Relaxed point defects in Ca2AsCl (R-3m)

Each is one defect in a periodic cell, named by the atoms that it adds and removes. Nearby atoms may have rearranged, and its site needn't be the most stable one. Unless it was free, the lattice is the bulk crystal's, which may come from another functional.

One interstitial H atom (As12Ca24Cl12H, charge +1), loosely relaxed in r2SCAN+rVV10:
49
Lattice="-8.4935 2.4518 -6.6885 -2.1234 -8.5815 -6.6885 -10.6168 1.2259 6.6885" pbc="T T T"
Cl -10.621 -3.683 -10.092
Ca -10.631 -6.142 -8.224
Ca -6.371 -6.128 -8.228
Ca -8.49 -2.459 -8.228
Ca -12.732 -2.446 -8.209
As -17.036 -4.916 -6.738
As -12.747 -4.898 -6.739
As -8.502 -4.912 -6.749
As -10.591 -1.189 -6.732
Ca -8.506 -7.359 -5.256
Ca -14.878 -3.683 -5.267
Ca -10.624 -3.691 -5.256
Ca -6.395 -3.695 -5.251
Ca -4.305 -7.271 -5.192
Ca -8.449 -0.098 -5.192
Ca -12.74 -0.003 -5.248
Ca -19.06 -3.652 -5.146
Cl -14.851 -6.131 -3.389
Cl -10.61 -6.126 -3.383
Cl -6.363 -6.125 -3.396
Cl -17.006 -2.468 -3.401
Cl -12.754 -2.46 -3.389
Cl -8.484 -2.453 -3.396
Cl -4.227 -2.442 -3.395
Cl -14.875 1.215 -3.389
Cl -6.375 1.222 -3.404
Cl -10.554 1.259 -3.43
Ca -12.796 -4.814 -1.589
Ca -2.194 -1.27 -1.647
Ca -16.934 2.35 -1.591
Ca -8.507 -4.914 -1.543
Ca -14.845 -1.22 -1.544
Ca -10.605 -1.234 -1.532
Ca -6.358 -1.227 -1.52
Ca -12.738 2.461 -1.533
H -11.509 -6.658 -0.525
As -6.373 -3.683 -0.052
As -12.733 0.002 -0.057
As -0.064 -0.041 -0.061
As -14.873 -3.667 -0.049
As -10.648 -3.718 -0.048
As -16.98 -0.019 -0.049
As -8.489 -0.014 -0.05
As -4.198 0 -0.042
Ca -8.502 -2.466 1.422
Ca -12.751 -2.448 1.438
Ca -14.865 1.211 1.438
Ca -10.613 1.227 1.424
Cl -10.609 -1.22 3.299
